Relaxed point defects in WN18 (P-3)

Each is one defect in a periodic cell, named by the atoms that it adds and removes. Nearby atoms may have rearranged, and its site needn't be the most stable one. Unless it was free, the lattice is the bulk crystal's, which may come from another functional.

One interstitial Ru atom (N108RuW6, charge +2), loosely relaxed in r2SCAN+rVV10:
115
Lattice="9.2773 0 -7.2616 -4.6387 8.0344 -7.2616 4.6387 8.0344 7.2616" pbc="T T T"
N 5.664 6.451 -8.525
N 2.762 7.949 -8.519
N 5.497 9.698 -8.533
N 8.094 4.357 -8.399
N 5.091 5.47 -8.381
N -0.272 6.878 -8.397
N 2.192 8.933 -8.382
N 6.633 9.699 -8.39
N 6.11 12.868 -8.408
N 4.441 4.451 -8.272
N 7.841 9.652 -8.28
N 1.627 10.002 -8.276
W 4.503 2.786 -7.228
W 9.247 10.54 -7.231
W 0.152 10.782 -7.229
N 1.542 6.07 -6.241
N 7.888 6.337 -6.245
N 4.496 11.699 -6.242
N 8.834 1.648 -6.142
N 9.109 2.777 -6.139
N 5.857 3.712 -6.088
N -2.155 6.8 -6.142
N 7.144 7.273 -6.055
N -2.992 7.605 -6.143
N 0.283 9.139 -6.088
N 4.044 10.59 -6.058
N 7.771 11.256 -6.091
N 6.973 14.538 -6.14
N 8.088 14.866 -6.138
N 9.38 3.928 -6.029
N -1.296 5.988 -6.033
N 2.724 6.253 -6.05
N 5.841 14.196 -6.036
N 3.168 3.272 -5.872
N 9.496 9.148 -5.869
N 1.242 11.684 -5.875
N 3.83 6.449 -5.829
N 6.426 8.138 -5.835
N 3.641 9.54 -5.844
N 5.451 1.007 -5.047
N 5.892 4.311 -5.038
N 0.787 8.807 -5.039
N -1.855 10.845 -5.041
N 7.239 10.988 -5.038
N 10.317 12.258 -5.045
N 2.674 2.792 -4.876
N 10.153 8.958 -4.87
N 1.08 12.352 -4.878
N 5.973 4.901 -4.054
N 1.26 8.441 -4.057
N 6.692 10.764 -4.052
N 5.963 0.81 -4.036
N -2.274 10.508 -4.025
N 10.234 12.799 -4.034
N 2.161 2.386 -3.933
N 10.757 8.713 -3.925
N 0.992 12.998 -3.933
N 8.284 3.075 -3.33
N -1.477 7.353 -3.333
N 7.115 13.684 -3.329
N -0.955 3.272 -3.224
N 2.587 5.309 -3.214
N 11.556 5.566 -3.243
N 8.017 7.622 -3.203
N 3.303 11.172 -3.216
N 3.314 15.255 -3.223
N 8.197 3.721 -2.386
N -0.874 7.108 -2.388
N 6.602 13.279 -2.386
N -1.038 3.815 -2.215
N 2.04 5.085 -2.228
N 11.136 5.226 -2.228
N 8.489 7.257 -2.22
N 3.384 11.759 -2.231
N 3.826 15.057 -2.212
N 8.035 4.389 -1.389
N 5.635 6.533 -1.423
N -0.217 6.916 -1.39
N 2.852 7.934 -1.43
N 5.445 9.621 -1.437
N 6.106 12.8 -1.39
N 3.433 1.873 -1.225
N 1.507 4.816 -1.176
N 5.232 5.483 -1.209
N 8.993 6.924 -1.172
N 2.134 8.799 -1.211
N 6.551 9.817 -1.214
N 10.57 10.082 -1.231
N -0.1 12.145 -1.237
N 3.42 12.355 -1.179
N 1.187 1.205 -1.122
N 2.301 1.532 -1.121
N 12.268 8.467 -1.119
N 11.43 9.271 -1.12
N 0.17 13.296 -1.126
N 0.445 14.425 -1.123
N 4.781 4.375 -1.025
N 1.39 9.735 -1.022
N 7.732 10 -1.021
W 9.132 5.284 -0.035
W 0.026 5.522 -0.03
W 4.775 13.283 -0.032
N 7.647 6.071 1.011
N 1.43 6.414 1.008
N 4.837 11.622 1.009
N 3.17 3.201 1.138
N 2.638 6.368 1.119
N 7.08 7.139 1.118
N 9.548 9.185 1.138
N 4.186 10.603 1.117
N 1.185 11.718 1.138
N 3.774 6.369 1.263
N 6.51 8.123 1.255
N 3.613 9.622 1.259
Ru 4.637 8.035 7.259

One interstitial Ru atom (N108RuW6, charge +4, atomic moments summing to 1.8 μB), loosely relaxed in r2SCAN+rVV10:
115
Lattice="9.2773 0 -7.2616 -4.6387 8.0344 -7.2616 4.6387 8.0344 7.2616" pbc="T T T"
N 8.065 4.39 -8.471
N 5.658 6.43 -8.505
N -0.227 6.888 -8.478
N 2.751 7.975 -8.492
N 5.511 9.685 -8.523
N 6.083 12.812 -8.485
N 6.643 9.727 -8.358
N 5.113 5.436 -8.349
N 2.156 8.942 -8.345
N 4.484 4.401 -8.231
N 7.852 9.72 -8.231
N 1.569 10.001 -8.234
W 4.487 2.781 -7.138
W 9.259 10.541 -7.149
W 0.16 10.804 -7.14
N 1.501 6.093 -6.284
N 7.894 6.293 -6.276
N 4.53 11.707 -6.291
N 9.036 2.697 -6.165
N -2.194 6.89 -6.171
N 7.056 14.509 -6.172
N 8.706 1.57 -6.095
N 9.367 3.821 -6.107
N -1.379 6.051 -6.123
N 2.679 6.275 -6.058
N 7.15 7.225 -6.056
N -3.007 7.741 -6.095
N 4.092 10.598 -6.066
N 5.92 14.227 -6.111
N 8.199 14.784 -6.119
N 5.818 3.706 -5.988
N 0.289 9.182 -5.998
N 7.804 11.245 -5.995
N 3.113 3.283 -5.859
N 9.505 9.105 -5.863
N 1.285 11.73 -5.855
N 3.782 6.464 -5.819
N 6.44 8.091 -5.821
N 3.698 9.551 -5.828
N 5.459 0.977 -5
N 5.923 4.367 -4.981
N 0.814 8.755 -4.996
N -1.888 10.856 -4.997
N 7.183 11.001 -4.987
N 10.343 12.276 -5.001
N 2.616 2.789 -4.867
N 10.17 8.913 -4.866
N 1.115 12.399 -4.857
N 1.302 8.305 -4.058
N 6.005 0.759 -4.014
N 6.067 5.009 -4.04
N -2.351 10.487 -4.014
N 6.561 10.802 -4.042
N 10.258 12.855 -4.013
N 2.105 2.373 -3.93
N 10.777 8.67 -3.924
N 1.02 13.043 -3.914
N 8.255 3.024 -3.35
N 11.63 5.582 -3.252
N -1.5 7.399 -3.339
N 7.172 13.694 -3.335
N -0.979 3.216 -3.248
N 2.717 5.268 -3.223
N 7.975 7.763 -3.202
N 3.211 11.063 -3.223
N 3.268 15.31 -3.249
N 8.161 3.669 -2.408
N -0.893 7.157 -2.398
N 6.661 13.279 -2.398
N -1.063 3.796 -2.26
N 2.094 5.07 -2.278
N 11.167 5.213 -2.269
N 8.463 7.312 -2.265
N 3.355 11.704 -2.281
N 3.815 15.092 -2.264
N 7.992 4.34 -1.41
N 5.578 6.52 -1.437
N -0.227 6.966 -1.401
N 2.837 7.98 -1.441
N 5.493 9.605 -1.445
N 6.164 12.785 -1.406
N 1.474 4.828 -1.269
N 8.989 6.885 -1.264
N 3.46 12.364 -1.274
N 3.357 1.841 -1.153
N 5.185 5.473 -1.199
N 12.283 8.33 -1.17
N 2.127 8.846 -1.206
N 6.595 9.795 -1.205
N -0.09 12.251 -1.156
N 0.569 14.503 -1.171
N 1.077 1.287 -1.148
N 2.22 1.56 -1.093
N 11.47 9.18 -1.094
N 10.654 10.019 -1.141
N 0.241 13.375 -1.099
N 4.747 4.363 -0.974
N 1.384 9.779 -0.986
N 7.773 9.977 -0.979
W 9.12 5.261 -0.124
W 0.014 5.529 -0.113
W 4.796 13.293 -0.124
Ru 0 0.002 0
N 7.707 6.07 0.968
N 1.422 6.351 0.964
N 4.79 11.669 0.967
N 2.631 6.342 1.092
N 7.119 7.129 1.08
N 4.162 10.634 1.085
N 3.196 3.257 1.22
N 6.523 8.095 1.227
N 9.502 9.181 1.214
N 3.617 9.64 1.242
N 1.215 11.683 1.209
N 3.763 6.384 1.257

One interstitial Ru atom (N108RuW6), loosely relaxed in r2SCAN+rVV10:
115
Lattice="9.2773 0 -7.2616 -4.6387 8.0344 -7.2616 4.6387 8.0344 7.2616" pbc="T T T"
N 5.646 6.456 -8.552
N 5.476 9.696 -8.565
N 8.051 4.375 -8.455
N 2.757 7.939 -8.542
N 6.055 12.806 -8.469
N 5.081 5.47 -8.413
N -0.25 6.883 -8.389
N 2.155 8.907 -8.424
N 6.61 9.76 -8.41
N 4.439 4.446 -8.307
N 7.815 9.787 -8.299
N 1.55 9.953 -8.343
W 4.502 2.783 -7.269
W 9.237 10.627 -7.251
W 0.115 10.748 -7.26
N -2.959 7.611 -6.27
N 9.389 3.784 -6.153
N 1.577 6.079 -6.243
N 7.892 6.214 -6.164
N -2.122 6.816 -6.176
N 4.574 11.72 -6.197
N 7.117 14.427 -6.16
N 9.019 2.659 -6.073
N 5.871 3.708 -6.114
N 2.76 6.267 -6.078
N 7.188 7.198 -6.087
N 0.275 9.123 -6.078
N 4.095 10.615 -6.073
N 5.95 14.207 -6.14
N 8.263 14.661 -6.109
N -1.256 6.013 -6.016
N 6.501 8.107 -5.957
N 9.523 9.132 -5.969
N 7.784 11.29 -6.014
N 1.287 11.688 -5.957
N 8.696 1.541 -5.929
N 3.181 3.296 -5.882
N 3.869 6.471 -5.873
N 3.672 9.564 -5.895
N 5.442 0.988 -5.074
N 5.834 4.27 -5.042
N 0.821 8.848 -5.033
N -1.86 10.87 -5.014
N 7.313 10.928 -4.961
N 10.343 12.266 -5.016
N 2.721 2.828 -4.866
N 10.12 8.943 -4.934
N 1.12 12.29 -4.922
N 5.964 0.766 -4.073
N 1.325 8.52 -4.051
N 5.842 4.825 -4.035
N 10.686 8.698 -3.964
N -2.332 10.501 -4.031
N 6.815 10.636 -3.964
N 10.243 12.836 -4.021
N 2.239 2.428 -3.904
N 1.016 12.889 -3.946
N 7.038 13.642 -3.358
N 8.262 3.179 -3.315
N 2.459 5.437 -3.297
N -1.405 7.366 -3.298
N -0.965 3.232 -3.243
N 11.606 5.569 -3.234
N 7.951 7.549 -3.211
N 3.439 11.246 -3.23
N 3.309 15.304 -3.192
N 6.556 13.243 -2.396
N 8.158 3.779 -2.34
N 1.962 5.144 -2.3
N 11.136 5.2 -2.25
N -0.839 7.123 -2.326
N -1.067 3.804 -2.249
N 8.454 7.221 -2.229
N 3.447 11.8 -2.223
N 3.832 15.082 -2.192
N 5.604 6.507 -1.368
N 5.407 9.598 -1.392
N 6.096 12.776 -1.379
N 7.991 4.382 -1.306
N -0.243 6.937 -1.291
N 2.777 7.963 -1.305
N 10.534 10.055 -1.25
N 0.582 14.533 -1.337
N 1.012 1.407 -1.156
N 1.489 4.782 -1.247
N 5.181 5.455 -1.191
N 9 6.945 -1.184
N 2.089 8.872 -1.175
N 6.515 9.803 -1.188
N 0.258 13.415 -1.194
N 2.158 1.641 -1.104
N 3.325 1.862 -1.122
N 4.702 4.35 -1.067
N 11.4 9.251 -1.09
N 1.385 9.856 -1.099
N -0.111 12.29 -1.112
N 3.41 12.361 -1.15
N 12.236 8.456 -0.996
N 7.699 9.993 -1.023
Ru 0 0.002 -0.002
W 9.167 5.319 -0.003
W 0.031 5.439 -0.01
W 4.776 13.294 0.003
N 1.46 6.28 1.033
N 4.839 11.627 1.042
N 7.726 6.117 1.079
N 2.665 6.308 1.145
N 9.527 9.188 1.122
N 4.197 10.603 1.148
N 3.221 3.262 1.205
N 7.121 7.163 1.16
N 1.223 11.697 1.189
N 3.799 6.372 1.3
N 6.519 8.132 1.276
N 3.63 9.618 1.288

One interstitial Ru atom (N108RuW6, charge +1, atomic moments summing to 0.9 μB), loosely relaxed in r2SCAN+rVV10:
115
Lattice="9.2773 0 -7.2616 -4.6387 8.0344 -7.2616 4.6387 8.0344 7.2616" pbc="T T T"
N 5.49 9.7 -8.556
N 5.661 6.451 -8.546
N 2.763 7.938 -8.548
N 8.071 4.356 -8.426
N 5.089 5.469 -8.407
N -0.251 6.882 -8.391
N 2.169 8.908 -8.419
N 6.625 9.74 -8.408
N 6.062 12.827 -8.442
N 4.441 4.448 -8.303
N 7.832 9.738 -8.299
N 1.575 9.961 -8.325
W 4.495 2.781 -7.26
W 9.251 10.601 -7.254
W 0.133 10.759 -7.256
N 1.571 6.077 -6.242
N 7.884 6.257 -6.193
N -2.126 6.817 -6.16
N -2.966 7.614 -6.222
N 4.544 11.715 -6.208
N 9.045 2.699 -6.092
N 5.861 3.707 -6.114
N 9.383 3.835 -6.089
N 2.754 6.265 -6.068
N 7.167 7.227 -6.077
N 0.289 9.136 -6.077
N 4.078 10.606 -6.066
N 7.781 11.276 -6.055
N 5.905 14.21 -6.088
N 7.062 14.462 -6.148
N 8.202 14.714 -6.124
N 8.731 1.576 -6.006
N -1.261 6.013 -6.014
N 3.177 3.291 -5.887
N 3.862 6.468 -5.859
N 6.472 8.125 -5.919
N 9.513 9.149 -5.937
N 3.663 9.554 -5.881
N 1.278 11.689 -5.938
N 5.447 0.994 -5.067
N 5.845 4.274 -5.044
N 0.815 8.835 -5.029
N -1.857 10.86 -5.03
N 7.29 10.95 -4.999
N 10.334 12.274 -5.033
N 2.707 2.823 -4.874
N 10.131 8.951 -4.916
N 1.113 12.311 -4.913
N 5.972 0.781 -4.066
N 5.872 4.834 -4.04
N 1.305 8.491 -4.046
N 10.708 8.699 -3.955
N -2.318 10.5 -4.039
N 6.78 10.68 -4.003
N 10.244 12.832 -4.031
N 2.215 2.426 -3.916
N 1.014 12.923 -3.946
N 8.264 3.145 -3.316
N 2.497 5.391 -3.262
N -1.431 7.369 -3.307
N 7.062 13.646 -3.345
N -0.965 3.238 -3.231
N 11.592 5.569 -3.225
N 7.972 7.579 -3.217
N 3.406 11.234 -3.227
N 3.305 15.287 -3.196
N 6.57 13.25 -2.388
N 8.165 3.757 -2.35
N 1.987 5.121 -2.266
N -0.854 7.117 -2.346
N -1.056 3.797 -2.23
N 11.132 5.209 -2.233
N 8.462 7.234 -2.234
N 3.432 11.795 -2.223
N 3.83 15.074 -2.196
N 5.613 6.516 -1.384
N 5.415 9.602 -1.405
N 6.099 12.782 -1.375
N 8 4.38 -1.325
N -0.236 6.919 -1.324
N 2.806 7.946 -1.345
N 10.538 10.057 -1.251
N 0.544 14.496 -1.26
N 3.371 1.86 -1.173
N 1.495 4.794 -1.21
N 5.198 5.464 -1.199
N 8.987 6.932 -1.186
N 2.111 8.844 -1.187
N 6.523 9.806 -1.197
N -0.107 12.236 -1.176
N 3.416 12.362 -1.153
N 0.231 13.373 -1.174
N 1.074 1.355 -1.139
N 2.214 1.608 -1.114
N 4.732 4.355 -1.056
N 11.403 9.252 -1.105
N 1.394 9.814 -1.073
N 12.242 8.455 -1.043
N 7.706 9.995 -1.024
W 9.143 5.315 -0.007
W 0.031 5.468 -0.009
W 4.777 13.285 -0.003
N 1.442 6.331 1.033
N 4.837 11.625 1.038
N 7.7 6.108 1.061
N 2.649 6.329 1.143
N 9.529 9.186 1.128
N 4.188 10.605 1.143
N 3.214 3.243 1.178
N 7.107 7.161 1.155
N 1.207 11.717 1.163
N 3.784 6.369 1.292
N 6.513 8.132 1.284
N 3.616 9.623 1.281
Ru 4.638 8.035 7.259

One interstitial Ru atom (N108RuW6, charge +3, atomic moments summing to 0.9 μB), loosely relaxed in r2SCAN+rVV10:
115
Lattice="9.2773 0 -7.2616 -4.6387 8.0344 -7.2616 4.6387 8.0344 7.2616" pbc="T T T"
N 5.661 6.449 -8.517
N 2.75 7.956 -8.513
N 5.511 9.701 -8.532
N 8.079 4.377 -8.446
N 5.11 5.455 -8.374
N -0.275 6.876 -8.433
N 2.157 8.927 -8.384
N 6.646 9.737 -8.387
N 6.103 12.851 -8.433
N 4.482 4.42 -8.269
N 7.857 9.726 -8.277
N 1.567 9.985 -8.288
W 4.517 2.778 -7.195
W 9.258 10.557 -7.195
W 0.134 10.773 -7.21
N 7.884 6.295 -6.253
N 1.49 6.089 -6.244
N 4.535 11.717 -6.246
N 8.71 1.572 -6.1
N 9.031 2.699 -6.146
N 5.848 3.728 -6.051
N 9.342 3.83 -6.063
N -1.367 6.016 -6.056
N -2.167 6.879 -6.143
N 7.146 7.235 -6.056
N -2.967 7.732 -6.123
N 0.282 9.143 -6.066
N 4.079 10.609 -6.064
N 7.782 11.255 -6.056
N 5.909 14.217 -6.05
N 7.053 14.493 -6.132
N 8.196 14.739 -6.117
N 2.674 6.265 -6.05
N 3.152 3.271 -5.887
N 9.488 9.128 -5.887
N 3.671 9.561 -5.857
N 1.251 11.694 -5.891
N 3.782 6.452 -5.834
N 6.439 8.108 -5.84
N 5.465 0.994 -5.023
N 5.903 4.342 -5.011
N 0.792 8.796 -5.027
N -1.868 10.85 -5.02
N 7.225 10.997 -5.014
N 10.331 12.262 -5.015
N 2.651 2.79 -4.893
N 10.15 8.935 -4.889
N 1.092 12.361 -4.891
N 1.271 8.416 -4.054
N 5.981 0.777 -4.019
N 2.134 2.385 -3.953
N 5.999 4.945 -4.038
N -2.301 10.506 -4.012
N 6.659 10.778 -4.039
N 10.252 12.82 -4.014
N 10.755 8.689 -3.947
N 1.006 13.006 -3.947
N 8.27 3.064 -3.318
N 11.579 5.567 -3.25
N -1.478 7.384 -3.317
N 7.144 13.684 -3.31
N -0.976 3.248 -3.249
N 2.619 5.293 -3.224
N 8.006 7.655 -3.209
N 3.277 11.126 -3.227
N 3.295 15.292 -3.244
N 8.185 3.709 -2.373
N -0.873 7.137 -2.375
N 6.626 13.279 -2.371
N 3.374 11.728 -2.254
N -1.054 3.807 -2.249
N 2.052 5.074 -2.25
N 11.146 5.221 -2.243
N 8.485 7.275 -2.236
N 3.81 15.075 -2.24
N 8.026 4.376 -1.373
N 5.605 6.509 -1.408
N -0.211 6.943 -1.378
N 2.838 7.962 -1.424
N 5.495 9.619 -1.431
N 6.124 12.798 -1.377
N 3.369 1.851 -1.214
N 1.495 4.817 -1.208
N 5.198 5.46 -1.201
N 8.995 6.928 -1.197
N 2.131 8.835 -1.208
N 6.603 9.805 -1.214
N 10.643 10.053 -1.207
N -0.065 12.241 -1.201
N 3.429 12.34 -1.213
N 0.567 14.499 -1.162
N 1.081 1.331 -1.145
N 2.225 1.576 -1.131
N 12.244 8.339 -1.14
N 11.444 9.191 -1.12
N 0.246 13.372 -1.118
N 4.742 4.352 -1.02
N 1.392 9.776 -1.011
N 7.786 9.981 -1.018
W 9.146 5.297 -0.054
W 0.014 5.513 -0.068
W 4.759 13.292 -0.068
Ru 0 0.001 0.001
N 7.711 6.085 1.023
N 1.418 6.345 1.011
N 4.794 11.65 1.005
N 2.629 6.333 1.122
N 7.12 7.143 1.119
N 4.166 10.615 1.11
N 3.174 3.218 1.169
N 6.527 8.113 1.248
N 9.55 9.192 1.17
N 1.198 11.694 1.182
N 3.764 6.368 1.267
N 3.614 9.622 1.251
